Relaxed structures from a DFT study of SiCl2N(CH3)2 adsorbed on Si-terminated PtSi(011) (axes b < a < c)

They can include metastable forms and reference structures, such as a clean host or a free molecule. Learned potentials proposed many of the starting structures, and made any amorphous part.

A slab (C2Cl2H6NPt48Si49), relaxed in rev-vdW-DF2 with the first 48 atoms held:
108
Lattice="13.2958 0 0 -5.9615 11.8844 0 0 0 25" pbc="T T F"
Si 6.135 1.099 6
Si 12.101 1.52 6
Si 1.321 4.07 6
Si 7.286 4.491 6
Si -3.494 7.041 6
Si 2.472 7.462 6
Si 4.988 10.012 6
Si -2.342 10.433 6
Pt 3.877 0.831 6.859
Pt 8.06 2.352 6.859
Pt -0.938 3.802 6.859
Pt 3.245 5.323 6.859
Pt 7.544 6.773 6.859
Pt -1.569 8.294 6.859
Pt 2.729 9.744 6.859
Pt 6.912 11.265 6.859
Pt 10.164 0.376 7.21
Pt 1.167 1.826 7.21
Pt 5.35 3.347 7.21
Pt 9.648 4.797 7.21
Pt 0.535 6.318 7.21
Pt 4.834 7.768 7.21
Pt -4.279 9.289 7.21
Pt 0.019 10.739 7.21
Si 7.906 0.108 8.069
Si 10.422 2.658 8.069
Si 3.091 3.079 8.069
Si 5.607 5.629 8.069
Si -1.723 6.051 8.069
Si 0.793 8.601 8.069
Si 6.758 9.022 8.069
Si -4.021 11.572 8.069
Si 4.608 0.151 9.099
Si 7.124 2.701 9.099
Si -0.206 3.122 9.099
Si 2.31 5.672 9.099
Si 8.275 6.093 9.099
Si -2.505 8.643 9.099
Si 3.461 9.065 9.099
Si 5.977 11.615 9.099
Pt 0.567 0.984 9.958
Pt 4.866 2.433 9.958
Pt 9.049 3.955 9.958
Pt 0.051 5.405 9.958
Pt 4.234 6.926 9.958
Pt 8.533 8.376 9.958
Pt -0.58 9.897 9.958
Pt 3.719 11.347 9.958
Pt 6.935 0.49 10.252
Pt 11.17 1.96 10.291
Pt 2.138 3.448 10.266
Pt 6.361 4.938 10.265
Pt -2.675 6.416 10.267
Pt 1.541 7.9 10.267
Pt 5.811 9.382 10.257
Pt -3.271 10.876 10.261
Si 1.722 10.219 11.025
Si 2.833 1.302 11.117
Si 8.934 1.651 11.121
Si -1.969 4.272 11.129
Si 4.131 4.604 11.126
Si 6.52 7.238 11.117
Si -0.692 7.572 11.137
Si 7.795 10.552 11.128
Si -0.457 1.219 12.3
Si 5.521 1.659 12.269
Si 8.065 4.202 12.292
Si 0.697 4.614 12.302
Si 3.246 7.115 12.268
Si 9.217 7.599 12.3
Si -1.62 10.145 12.283
Si 4.403 10.54 12.277
Pt 1.53 2.429 13.039
Pt 5.731 3.949 13.044
Pt 5.227 8.35 13.025
Pt 0.387 11.341 12.967
Pt 10.506 0.932 13.13
Pt 10.039 5.427 13.051
Pt 0.902 6.9 13.101
Pt 2.449 9.285 13.074
Pt -3.911 9.896 13.075
Pt 3.565 0.438 13.198
Pt 7.836 1.923 13.211
Pt -1.264 3.375 13.208
Pt 3.018 4.859 13.212
Pt 7.257 6.362 13.198
Pt 6.691 10.812 13.214
Pt -1.757 7.875 13.273
Si 0.24 9.137 14.04
Si 2.587 11.595 14.059
Si 1.286 0.19 14.178
Si 3.814 2.718 14.176
Si 9.763 3.159 14.188
Si -1.007 5.666 14.191
Si 4.972 6.1 14.167
Si 7.473 8.647 14.174
N 0.436 9.565 15.921
H -0.69 11.388 15.858
H -1.658 9.899 16.062
Si 2.118 10.514 16.073
H 1.172 7.601 16.344
C -0.73 10.412 16.358
H -0.577 7.848 16.638
C 0.421 8.301 16.729
Cl 3.494 9.11 16.709
H -0.701 10.545 17.447
Cl 1.796 11.736 17.725
H 0.628 8.532 17.784

A slab (C2Cl2H6NPt48Si49), relaxed in rev-vdW-DF2 with the first 48 atoms held:
108
Lattice="13.2958 0 0 -5.9615 11.8844 0 0 0 25" pbc="T T F"
Si 6.135 1.099 6
Si 12.101 1.52 6
Si 1.321 4.07 6
Si 7.286 4.491 6
Si -3.494 7.041 6
Si 2.472 7.462 6
Si 4.988 10.012 6
Si -2.342 10.433 6
Pt 3.877 0.831 6.859
Pt 8.06 2.352 6.859
Pt -0.938 3.802 6.859
Pt 3.245 5.323 6.859
Pt 7.544 6.773 6.859
Pt -1.569 8.294 6.859
Pt 2.729 9.744 6.859
Pt 6.912 11.265 6.859
Pt 10.164 0.376 7.21
Pt 1.167 1.826 7.21
Pt 5.35 3.347 7.21
Pt 9.648 4.797 7.21
Pt 0.535 6.318 7.21
Pt 4.834 7.768 7.21
Pt -4.279 9.289 7.21
Pt 0.019 10.739 7.21
Si 7.906 0.108 8.069
Si 10.422 2.658 8.069
Si 3.091 3.079 8.069
Si 5.607 5.629 8.069
Si -1.723 6.051 8.069
Si 0.793 8.601 8.069
Si 6.758 9.022 8.069
Si -4.021 11.572 8.069
Si 4.608 0.151 9.099
Si 7.124 2.701 9.099
Si -0.206 3.122 9.099
Si 2.31 5.672 9.099
Si 8.275 6.093 9.099
Si -2.505 8.643 9.099
Si 3.461 9.065 9.099
Si 5.977 11.615 9.099
Pt 0.567 0.984 9.958
Pt 4.866 2.433 9.958
Pt 9.049 3.955 9.958
Pt 0.051 5.405 9.958
Pt 4.234 6.926 9.958
Pt 8.533 8.376 9.958
Pt -0.58 9.897 9.958
Pt 3.719 11.347 9.958
Pt 6.95 0.473 10.261
Pt 11.178 1.964 10.252
Pt 2.144 3.436 10.264
Pt 6.365 4.939 10.263
Pt -2.68 6.416 10.275
Pt 1.53 7.915 10.268
Pt 5.814 9.387 10.269
Pt -3.262 10.878 10.26
Si 2.85 1.294 11.126
Si 8.947 1.635 11.121
Si -1.952 4.258 11.091
Si 4.14 4.603 11.129
Si 6.515 7.238 11.119
Si 1.707 10.216 11.102
Si 7.807 10.553 11.119
Si -0.73 7.63 11.172
Si -0.399 1.214 12.287
Si 5.539 1.648 12.294
Si 8.057 4.173 12.293
Si 0.779 4.578 12.252
Si 3.258 7.15 12.278
Si 9.229 7.565 12.273
Si -1.572 10.138 12.296
Si 4.409 10.564 12.281
Pt 10.571 0.983 13.023
Pt 5.737 3.953 13.05
Pt 10.056 5.377 13.037
Pt 0.902 6.903 13.009
Pt 5.234 8.371 13.039
Pt -3.89 9.875 13.027
Pt 0.422 11.342 13.028
Pt 1.564 2.42 13.075
Pt 3.587 0.424 13.205
Pt 7.846 1.881 13.202
Pt -1.209 3.393 13.206
Pt 3.046 4.87 13.221
Pt 7.272 6.353 13.189
Pt 2.475 9.326 13.163
Pt 6.712 10.814 13.203
Pt -1.801 7.882 13.469
Si -0.94 5.654 14.028
Si 9.781 3.109 14.143
Si 7.487 8.649 14.13
Si 0.243 9.149 14.113
Si 1.315 0.162 14.186
Si 3.846 2.712 14.192
Si 4.993 6.119 14.175
Si 2.711 11.637 14.201
Si -2.101 7.486 15.779
N -0.995 5.902 15.95
H 0.843 7.009 15.998
H 10.714 4.519 16.318
H 0.995 5.261 16.327
C 0.375 6.154 16.501
H -0.931 3.88 16.581
Cl 9.384 6.912 16.617
C -1.584 4.758 16.702
Cl -1.33 8.78 17.223
H 0.296 6.357 17.578
H -1.66 5.026 17.766

A slab (C2Cl2H6NPt48Si49), relaxed in rev-vdW-DF2 with the first 48 atoms held:
108
Lattice="13.2958 0 0 -5.9615 11.8844 0 0 0 25" pbc="T T F"
Si 6.135 1.099 6
Si 12.101 1.52 6
Si 1.321 4.07 6
Si 7.286 4.491 6
Si -3.494 7.041 6
Si 2.472 7.462 6
Si 4.988 10.012 6
Si -2.342 10.433 6
Pt 3.877 0.831 6.859
Pt 8.06 2.352 6.859
Pt -0.938 3.802 6.859
Pt 3.245 5.323 6.859
Pt 7.544 6.773 6.859
Pt -1.569 8.294 6.859
Pt 2.729 9.744 6.859
Pt 6.912 11.265 6.859
Pt 10.164 0.376 7.21
Pt 1.167 1.826 7.21
Pt 5.35 3.347 7.21
Pt 9.648 4.797 7.21
Pt 0.535 6.318 7.21
Pt 4.834 7.768 7.21
Pt -4.279 9.289 7.21
Pt 0.019 10.739 7.21
Si 7.906 0.108 8.069
Si 10.422 2.658 8.069
Si 3.091 3.079 8.069
Si 5.607 5.629 8.069
Si -1.723 6.051 8.069
Si 0.793 8.601 8.069
Si 6.758 9.022 8.069
Si -4.021 11.572 8.069
Si 4.608 0.151 9.099
Si 7.124 2.701 9.099
Si -0.206 3.122 9.099
Si 2.31 5.672 9.099
Si 8.275 6.093 9.099
Si -2.505 8.643 9.099
Si 3.461 9.065 9.099
Si 5.977 11.615 9.099
Pt 0.567 0.984 9.958
Pt 4.866 2.433 9.958
Pt 9.049 3.955 9.958
Pt 0.051 5.405 9.958
Pt 4.234 6.926 9.958
Pt 8.533 8.376 9.958
Pt -0.58 9.897 9.958
Pt 3.719 11.347 9.958
Pt 1.546 7.914 10.244
Pt 6.954 0.479 10.267
Pt 11.176 1.97 10.264
Pt 2.135 3.439 10.259
Pt 6.345 4.942 10.277
Pt -2.673 6.413 10.265
Pt 5.805 9.387 10.275
Pt -3.268 10.878 10.252
Si 2.857 1.295 11.114
Si 8.951 1.635 11.127
Si -1.966 4.27 11.124
Si 6.54 7.241 11.107
Si -0.691 7.589 11.114
Si 1.7 10.216 11.116
Si 7.801 10.554 11.126
Si 4.094 4.622 11.169
Si -0.426 1.22 12.295
Si 5.564 1.643 12.265
Si 8.055 4.195 12.275
Si 0.738 4.594 12.298
Si 3.219 7.165 12.276
Si 9.221 7.606 12.275
Si -1.565 10.136 12.29
Si 4.391 10.556 12.284
Pt 10.544 0.977 13.047
Pt 1.575 2.425 13.018
Pt 10.026 5.407 13.042
Pt 0.897 6.923 12.968
Pt 5.212 8.345 13.045
Pt -3.893 9.909 13.04
Pt 0.419 11.343 13.043
Pt 5.742 3.954 13.065
Pt 3.603 0.414 13.192
Pt 7.853 1.909 13.211
Pt -1.233 3.385 13.199
Pt 7.3 6.39 13.214
Pt -1.788 7.85 13.209
Pt 2.435 9.341 13.197
Pt 6.689 10.802 13.208
Pt 3.052 4.903 13.446
Si -1.006 5.681 14.135
Si 5.064 6.141 14.078
Si 1.308 0.172 14.163
Si 3.899 2.643 14.155
Si 9.791 3.151 14.175
Si 7.528 8.675 14.178
Si 0.155 9.091 14.166
Si 2.682 11.633 14.176
Si 2.922 5.342 15.767
N 4.683 6.149 15.967
H 4.042 8.187 16.032
H 5.702 4.284 16.231
H 5.741 7.904 16.508
H 6.678 5.742 16.568
C 4.714 7.513 16.574
C 5.682 5.286 16.677
Cl 1.659 6.739 16.65
Cl 2.913 3.805 17.184
H 4.407 7.447 17.627
H 5.408 5.214 17.738

A slab (C2Cl2H6NPt48Si49), relaxed in rev-vdW-DF2 with the first 48 atoms held:
108
Lattice="13.2958 0 0 -5.9615 11.8844 0 0 0 25" pbc="T T F"
Si 6.135 1.099 6
Si 12.101 1.52 6
Si 1.321 4.07 6
Si 7.286 4.491 6
Si -3.494 7.041 6
Si 2.472 7.462 6
Si 4.988 10.012 6
Si -2.342 10.433 6
Pt 3.877 0.831 6.859
Pt 8.06 2.352 6.859
Pt -0.938 3.802 6.859
Pt 3.245 5.323 6.859
Pt 7.544 6.773 6.859
Pt -1.569 8.294 6.859
Pt 2.729 9.744 6.859
Pt 6.912 11.265 6.859
Pt 10.164 0.376 7.21
Pt 1.167 1.826 7.21
Pt 5.35 3.347 7.21
Pt 9.648 4.797 7.21
Pt 0.535 6.318 7.21
Pt 4.834 7.768 7.21
Pt -4.279 9.289 7.21
Pt 0.019 10.739 7.21
Si 7.906 0.108 8.069
Si 10.422 2.658 8.069
Si 3.091 3.079 8.069
Si 5.607 5.629 8.069
Si -1.723 6.051 8.069
Si 0.793 8.601 8.069
Si 6.758 9.022 8.069
Si -4.021 11.572 8.069
Si 4.608 0.151 9.099
Si 7.124 2.701 9.099
Si -0.206 3.122 9.099
Si 2.31 5.672 9.099
Si 8.275 6.093 9.099
Si -2.505 8.643 9.099
Si 3.461 9.065 9.099
Si 5.977 11.615 9.099
Pt 0.567 0.984 9.958
Pt 4.866 2.433 9.958
Pt 9.049 3.955 9.958
Pt 0.051 5.405 9.958
Pt 4.234 6.926 9.958
Pt 8.533 8.376 9.958
Pt -0.58 9.897 9.958
Pt 3.719 11.347 9.958
Pt 6.362 4.941 10.245
Pt 6.966 0.466 10.277
Pt 11.161 1.972 10.265
Pt 2.133 3.455 10.29
Pt -2.669 6.412 10.276
Pt 1.549 7.905 10.253
Pt 5.808 9.392 10.263
Pt -3.265 10.878 10.258
Si 2.825 1.302 11.088
Si -1.952 4.264 11.12
Si 4.116 4.645 11.111
Si 6.522 7.245 11.105
Si -0.668 7.564 11.133
Si 1.722 10.199 11.119
Si 7.803 10.551 11.12
Si 8.928 1.652 11.216
Si 5.6 1.591 12.223
Si -0.385 1.22 12.304
Si 8.094 4.171 12.281
Si 0.781 4.595 12.299
Si 3.26 7.161 12.296
Si 9.232 7.567 12.293
Si -1.552 10.093 12.277
Si 4.408 10.567 12.277
Pt 5.753 3.942 12.947
Pt 0.949 6.909 13.043
Pt 5.244 8.379 13.034
Pt -3.878 9.879 13.021
Pt 0.422 11.308 13.022
Pt 3.602 0.396 13.132
Pt 10.545 0.999 13.055
Pt 10.068 5.372 13.05
Pt 1.603 2.401 13.158
Pt -1.159 3.388 13.191
Pt 7.269 6.359 13.168
Pt -1.765 7.814 13.216
Pt 2.465 9.335 13.205
Pt 6.706 10.811 13.2
Pt 3.076 4.874 13.256
Pt 7.801 1.92 13.501
Si 3.946 2.675 14.01
Si 4.996 6.154 14.143
Si 1.315 0.132 14.162
Si 9.885 3.171 14.174
Si -0.942 5.683 14.212
Si 7.514 8.654 14.171
Si 0.179 9.064 14.168
Si 2.754 11.587 14.213
Si 6.716 2.412 15.567
H 4.703 0.21 15.748
N 4.736 2.357 15.761
H 3.182 0.996 16.278
C 4.28 1.042 16.326
H 4.455 4.416 16.304
Cl 7.205 4.252 16.441
C 4.23 3.419 16.697
H 3.14 3.304 16.793
Cl 7.259 1.111 17.136
H 4.609 0.966 17.37
H 4.707 3.295 17.679
